Relaxed structures from a DFT study of one Au atom on free-standing monolayer 1H-MoS2 with two neighbouring S vacancies in the upper face

They can include metastable forms and reference structures, such as a clean host or a free molecule. Learned potentials proposed many of the starting structures, and made any amorphous part.

A slab (AuMo27S52, net moment 1 μB), relaxed in r2SCAN+rVV10:
80
Lattice="14.2758 8.2421 0 -14.2758 8.2421 0 0 0 17" pbc="T T F"
S 0.786 15.109 6.703
S -0.795 1.344 6.837
S 2.413 1.392 6.757
S -2.392 4.104 6.839
S 0.807 4.125 6.809
S -10.315 6.886 6.783
S -8.717 9.624 6.849
S 10.309 9.629 6.842
S -3.971 12.355 6.845
S -0.781 12.351 6.799
S 2.354 12.36 6.797
S 5.549 12.363 6.843
S -2.371 15.113 6.773
S -5.554 4.12 6.868
S 3.977 4.127 6.855
S 7.141 4.126 6.865
S -7.141 6.87 6.855
S -3.97 6.863 6.869
S -0.796 6.861 6.86
S 2.385 6.874 6.859
S 5.558 6.875 6.872
S 8.736 6.878 6.867
S -5.553 9.611 6.865
S -2.378 9.609 6.858
S 0.791 9.61 6.852
S 3.962 9.618 6.858
S 7.139 9.618 6.868
Mo 0.838 2.264 8.307
Mo -11.958 7.798 8.262
Mo 0.77 13.344 8.304
Mo -0.763 15.925 8.282
Mo -2.389 2.274 8.382
Mo -7.152 5.042 8.412
Mo -3.964 5.028 8.422
Mo -0.792 5.003 8.393
Mo 2.379 5.032 8.402
Mo 5.555 5.038 8.423
Mo -8.749 7.788 8.389
Mo -5.56 7.78 8.422
Mo -2.379 7.781 8.419
Mo 0.794 7.781 8.413
Mo 3.964 7.791 8.422
Mo 7.148 7.79 8.426
Mo 10.358 7.797 8.399
Mo -10.319 10.52 8.392
Mo -7.139 10.532 8.418
Mo -3.96 10.532 8.414
Mo -0.785 10.543 8.4
Mo 2.365 10.549 8.396
Mo 5.543 10.541 8.413
Mo 8.726 10.53 8.424
Mo -5.538 13.282 8.414
Mo -2.358 13.291 8.368
Mo 3.925 13.3 8.356
S 0.788 4.05 9.92
S -10.438 6.888 9.887
S -11.975 9.534 9.917
S -0.754 12.444 9.918
S 5.504 12.392 9.944
S 2.317 12.454 9.904
S -2.26 15.114 9.934
S -5.565 4.126 9.974
S -2.358 4.081 9.954
S 3.955 4.104 9.962
S -0.789 6.842 9.959
S -7.174 6.872 9.965
S -3.966 6.864 9.977
S 2.375 6.86 9.97
S 5.555 6.873 9.98
S 8.765 6.877 9.964
S -8.745 9.605 9.959
S -5.551 9.617 9.974
S -2.365 9.627 9.968
S 0.793 9.628 9.961
S 3.948 9.641 9.968
S 7.132 9.625 9.977
S 10.347 9.605 9.964
S -7.129 12.366 9.974
S -3.933 12.377 9.952
Au -0.731 1.234 10.297

A slab (AuMo27S52, net moment 1 μB), relaxed in r2SCAN+rVV10:
80
Lattice="14.2758 8.2421 0 -14.2758 8.2421 0 0 0 17" pbc="T T F"
S -0.798 1.389 6.702
S 2.412 1.414 6.758
S -2.395 4.122 6.796
S 0.806 4.128 6.784
S 3.976 4.144 6.849
S -10.301 6.899 6.809
S -0.795 6.887 6.843
S 8.713 6.889 6.845
S 11.904 6.897 6.774
S 10.305 9.653 6.798
S -0.783 12.377 6.842
S 2.358 12.381 6.838
S 0.766 15.146 6.838
S -5.558 4.143 6.852
S 7.143 4.142 6.865
S -7.13 6.892 6.859
S -3.965 6.886 6.858
S 2.379 6.885 6.855
S 5.547 6.891 6.866
S -8.713 9.644 6.856
S -5.543 9.639 6.872
S -2.378 9.636 6.868
S 0.79 9.635 6.868
S 3.959 9.636 6.869
S 7.132 9.641 6.858
S -3.951 12.39 6.868
S 5.544 12.385 6.86
Mo 0.774 2.248 8.262
Mo -2.336 2.257 8.303
Mo -11.896 7.855 8.309
Mo 13.41 7.883 8.284
Mo 3.951 2.308 8.392
Mo -3.958 5.037 8.396
Mo -0.796 5.012 8.356
Mo 2.37 5.034 8.389
Mo -7.14 5.06 8.413
Mo 5.551 5.056 8.418
Mo 8.733 5.068 8.414
Mo -8.729 7.808 8.402
Mo -5.546 7.801 8.423
Mo -2.376 7.793 8.413
Mo 0.79 7.79 8.412
Mo 3.957 7.799 8.422
Mo 7.14 7.81 8.414
Mo 10.331 7.818 8.368
Mo -7.135 10.554 8.423
Mo -3.956 10.558 8.426
Mo -0.793 10.555 8.424
Mo 2.372 10.558 8.422
Mo 5.549 10.555 8.419
Mo 8.738 10.553 8.4
Mo -2.344 13.335 8.4
Mo 0.774 13.299 8.38
Mo 3.937 13.317 8.393
S 2.269 1.366 9.917
S -2.332 4.042 9.904
S 0.746 4.021 9.886
S -0.792 6.833 9.944
S -10.374 6.92 9.921
S 11.96 6.991 9.935
S 10.4 9.63 9.918
S -5.541 4.135 9.961
S 3.946 4.129 9.959
S 7.145 4.149 9.974
S -7.147 6.89 9.97
S -3.953 6.862 9.968
S 2.364 6.855 9.965
S 5.553 6.889 9.974
S 8.753 6.911 9.952
S -8.744 9.636 9.963
S -5.546 9.637 9.98
S -2.375 9.627 9.977
S 0.79 9.623 9.974
S 3.961 9.638 9.977
S 7.154 9.643 9.968
S -3.938 12.415 9.964
S -0.784 12.422 9.964
S 2.355 12.423 9.954
S 5.531 12.401 9.959
Au 0.705 15.249 10.298

A slab (AuMo27S52, net moment 1 μB), relaxed in r2SCAN+rVV10:
80
Lattice="14.2758 8.2421 0 -14.2758 8.2421 0 0 0 17" pbc="T T F"
Au 2.479 1.506 5.757
S -0.825 1.363 7.924
S 0.768 15.087 7.923
S 2.382 1.377 8.033
S -2.407 4.116 8.037
S 0.798 4.121 8.018
S -10.309 6.872 8.017
S 11.938 6.892 8.009
S 2.362 12.34 8.036
S -5.558 4.12 8.101
S 3.974 4.109 8.12
S 7.143 4.123 8.14
S -7.143 6.878 8.108
S -3.977 6.878 8.111
S -0.802 6.882 8.086
S 2.386 6.859 8.108
S 5.561 6.857 8.135
S 8.742 6.872 8.116
S -8.731 9.628 8.12
S -5.556 9.628 8.135
S -2.384 9.626 8.114
S 0.79 9.609 8.101
S 3.968 9.6 8.111
S 7.145 9.607 8.114
S 10.313 9.633 8.052
S 5.56 12.348 8.086
S -3.953 12.376 8.116
S -0.777 12.355 8.052
Mo 0.725 2.222 9.488
Mo -2.325 2.267 9.545
Mo -11.992 7.759 9.487
Mo 13.555 7.825 9.47
Mo 0.801 13.335 9.543
Mo -3.963 5.025 9.646
Mo -0.803 5.004 9.594
Mo 2.362 5.005 9.642
Mo -8.761 7.785 9.642
Mo 10.381 7.814 9.619
Mo 2.371 10.538 9.646
Mo -2.318 13.324 9.619
Mo 3.933 13.286 9.593
Mo 3.919 2.263 9.66
Mo -7.148 5.038 9.653
Mo 5.547 5.026 9.692
Mo 8.749 5.05 9.68
Mo -5.56 7.786 9.676
Mo -2.38 7.785 9.661
Mo 0.79 7.774 9.653
Mo 3.963 7.776 9.676
Mo 7.159 7.785 9.679
Mo -7.15 10.532 9.692
Mo -3.954 10.548 9.679
Mo -0.782 10.548 9.654
Mo 5.553 10.53 9.661
Mo 8.745 10.532 9.654
S 2.143 1.238 11.129
S 0.728 3.992 11.122
S -10.457 6.876 11.12
S 12.103 6.987 11.121
S -2.332 4.046 11.152
S -5.549 4.121 11.208
S 3.922 4.087 11.224
S 7.15 4.127 11.243
S -0.794 6.822 11.188
S 2.36 6.835 11.213
S -7.177 6.868 11.212
S -3.96 6.853 11.218
S 5.558 6.869 11.238
S 8.797 6.899 11.211
S -8.775 9.594 11.224
S -5.548 9.62 11.237
S -2.361 9.627 11.222
S 0.795 9.617 11.208
S 3.955 9.628 11.218
S 7.157 9.625 11.222
S 10.424 9.624 11.164
S -3.902 12.41 11.211
S 2.338 12.44 11.151
S 5.511 12.385 11.187
S -0.728 12.457 11.164

A slab (AuMo27S52, net moment 1 μB), relaxed in r2SCAN+rVV10:
80
Lattice="14.2758 8.2421 0 -14.2758 8.2421 0 0 0 17" pbc="T T F"
Au 0.861 15.112 5.827
S -0.823 1.401 7.863
S 2.412 1.424 7.908
S 11.911 6.917 7.943
S -5.561 4.143 8.04
S -2.408 4.135 7.976
S 0.802 4.147 7.951
S 3.978 4.142 8.043
S -10.287 6.898 7.96
S -7.13 6.897 8.045
S -0.801 6.894 8.027
S 2.382 6.886 8.042
S 8.721 6.892 8.044
S 0.787 9.626 8.046
S 3.965 9.624 8.05
S -8.719 9.651 8.049
S 10.296 9.654 7.988
S -0.788 12.36 7.994
S 2.36 12.357 7.986
S 5.552 12.377 8.032
S 7.143 4.145 8.066
S -3.972 6.893 8.05
S 5.553 6.885 8.065
S -5.55 9.646 8.068
S -2.385 9.636 8.053
S 7.135 9.635 8.05
S -3.955 12.395 8.05
S 0.762 15.142 8.065
Mo 0.764 2.244 9.405
Mo -11.913 7.848 9.43
Mo 13.444 7.88 9.431
Mo -2.342 2.272 9.478
Mo -0.801 5.016 9.533
Mo 0.779 13.302 9.497
Mo 3.928 13.314 9.543
Mo 3.929 2.298 9.577
Mo -3.964 5.043 9.585
Mo 2.367 5.032 9.572
Mo -7.146 5.063 9.595
Mo 5.549 5.052 9.618
Mo 8.741 5.072 9.61
Mo -8.741 7.806 9.579
Mo -5.553 7.806 9.615
Mo -2.379 7.798 9.602
Mo 0.789 7.79 9.595
Mo 3.959 7.798 9.613
Mo 7.146 7.809 9.612
Mo 10.351 7.826 9.555
Mo -7.143 10.556 9.62
Mo -3.954 10.565 9.614
Mo -0.792 10.56 9.597
Mo 2.373 10.555 9.59
Mo 5.546 10.554 9.602
Mo 8.735 10.555 9.591
Mo -2.328 13.344 9.559
S 0.74 4.003 11.048
S 2.192 1.304 11.074
S -5.55 4.141 11.149
S -2.334 4.051 11.087
S 3.93 4.115 11.149
S -0.793 6.833 11.129
S -10.426 6.914 11.071
S 8.774 6.917 11.146
S 12.043 7.004 11.097
S -8.768 9.627 11.149
S 0.791 9.632 11.149
S 10.409 9.637 11.105
S -3.912 12.429 11.143
S 2.336 12.449 11.104
S 5.511 12.409 11.129
S -0.753 12.461 11.121
S 7.148 4.15 11.172
S -7.165 6.892 11.155
S -3.957 6.868 11.159
S 2.36 6.853 11.152
S 5.553 6.889 11.171
S -5.547 9.643 11.173
S -2.368 9.639 11.163
S 3.954 9.645 11.16
S 7.15 9.647 11.16

A slab (AuMo27S52, net moment 1 μB), relaxed in r2SCAN+rVV10:
80
Lattice="14.2758 8.2421 0 -14.2758 8.2421 0 0 0 17" pbc="T T F"
S -0.837 2.05 6.537
S 0.862 4.313 7.086
S -2.484 4.376 7.065
S -11.901 9.6 7.121
S 10.269 9.607 7.119
S 2.487 12.256 7.138
S -5.58 4.156 7.234
S -10.286 6.855 7.21
S -0.81 7 7.211
S -0.857 12.26 7.227
S -2.521 14.963 7.151
S 3.982 4.123 7.262
S 5.572 6.846 7.297
S 8.706 6.843 7.277
S -7.153 6.895 7.294
S 2.412 6.912 7.259
S -4.018 6.962 7.278
S -8.747 9.623 7.299
S -5.588 9.638 7.331
S -2.404 9.64 7.314
S 0.793 9.62 7.275
S 4.024 9.572 7.261
S 7.15 9.604 7.257
S -3.992 12.332 7.313
S -7.145 12.355 7.323
S 5.576 12.355 7.262
S 0.758 15.011 7.366
Au 13.309 8.416 7.913
Mo -2.313 2.498 8.434
Mo 0.651 2.421 8.453
Mo -0.806 5.118 8.665
Mo -11.905 7.775 8.709
Mo 0.846 13.047 8.678
Mo 3.878 2.285 8.787
Mo -7.139 5.046 8.825
Mo -3.992 5.093 8.774
Mo 2.379 5.059 8.778
Mo -8.766 7.779 8.832
Mo -2.396 7.811 8.839
Mo 0.799 7.796 8.812
Mo 3.992 7.776 8.843
Mo 7.159 7.787 8.838
Mo 10.347 7.784 8.752
Mo 2.434 10.483 8.796
Mo 5.581 10.521 8.823
Mo 8.767 10.552 8.757
Mo 3.951 13.267 8.777
Mo 5.538 5.026 8.86
Mo -5.587 7.806 8.873
Mo -7.18 10.535 8.883
Mo -3.988 10.53 8.889
Mo -0.79 10.522 8.861
Mo -2.391 13.228 8.865
Mo -5.551 13.278 8.87
Mo -0.168 15.047 9.694
S 2.056 1.337 10.2
S 0.686 4.047 10.191
S -2.311 4.088 10.195
S 10.541 9.688 10.17
S -5.522 4.112 10.349
S -0.791 6.843 10.336
S -10.439 6.861 10.339
S 2.396 12.332 10.327
S 3.893 4.089 10.374
S 7.117 4.13 10.432
S 2.371 6.849 10.373
S -7.186 6.862 10.406
S -3.974 6.864 10.394
S 5.57 6.867 10.407
S 8.779 6.92 10.369
S -8.836 9.611 10.388
S -5.593 9.619 10.446
S -2.373 9.612 10.428
S 0.833 9.602 10.38
S 4.005 9.605 10.391
S 7.213 9.641 10.364
S -3.973 12.355 10.439
S -0.72 12.439 10.43
S 5.54 12.37 10.36
S -2.426 15.071 10.463

A slab (AuMo27S52, net moment 1 μB), relaxed in r2SCAN+rVV10:
80
Lattice="14.2758 8.2421 0 -14.2758 8.2421 0 0 0 17" pbc="T T F"
S -0.821 2.149 6.426
S 2.4 1.421 6.936
S 0.883 4.44 6.945
S -2.479 4.381 7.002
S 2.515 12.232 7.029
S 3.995 4.161 7.137
S -10.287 6.842 7.07
S -0.813 7.04 7.137
S 10.333 9.55 7.111
S 0.801 14.902 7.096
S -5.549 4.131 7.165
S -7.15 6.873 7.189
S 5.596 6.867 7.209
S -4.009 6.956 7.205
S 2.426 6.976 7.165
S -8.736 9.619 7.164
S -5.595 9.613 7.244
S 0.783 9.649 7.208
S 4.044 9.59 7.181
S 7.191 9.597 7.192
S -4.04 12.298 7.25
S -0.885 12.271 7.235
S 5.607 12.339 7.161
S -7.145 12.355 7.236
S 8.774 6.839 7.267
S -2.402 9.648 7.258
S -2.316 14.966 7.436
Au 13.649 8.576 7.866
Mo 0.734 2.548 8.285
Mo -2.279 2.504 8.367
Mo -11.955 7.77 8.483
Mo 3.885 2.295 8.635
Mo -0.79 5.153 8.576
Mo 0.951 13.077 8.614
Mo -7.128 5.035 8.734
Mo -3.98 5.096 8.707
Mo 2.396 5.113 8.661
Mo -8.786 7.774 8.702
Mo 0.808 7.825 8.738
Mo 2.444 10.498 8.722
Mo 5.606 10.527 8.741
Mo 8.802 10.539 8.706
Mo 3.97 13.25 8.665
Mo 5.535 5.033 8.758
Mo -5.602 7.785 8.784
Mo -2.4 7.819 8.775
Mo 4.01 7.796 8.756
Mo 7.169 7.782 8.774
Mo 10.348 7.784 8.825
Mo -7.2 10.517 8.78
Mo -4.021 10.498 8.828
Mo -0.791 10.526 8.807
Mo -5.581 13.24 8.828
Mo -2.544 13.128 8.893
Mo -0.558 14.863 9.346
S 2.074 1.365 10.007
S -2.279 4.105 10.118
S 0.729 4.096 10.075
S 3.888 4.087 10.245
S -10.497 6.888 10.164
S 10.569 9.717 10.163
S -5.516 4.116 10.277
S -7.222 6.857 10.3
S -3.985 6.865 10.323
S -0.779 6.859 10.261
S 2.39 6.873 10.285
S 5.566 6.863 10.323
S 8.721 6.884 10.348
S -8.873 9.597 10.26
S 0.843 9.62 10.317
S 4.025 9.616 10.308
S 7.223 9.641 10.296
S 2.453 12.335 10.266
S 5.552 12.379 10.27
S 7.061 4.097 10.351
S -5.641 9.579 10.362
S -2.379 9.609 10.371
S -4.09 12.252 10.444
S -0.683 12.496 10.355
S -2.561 14.96 10.574
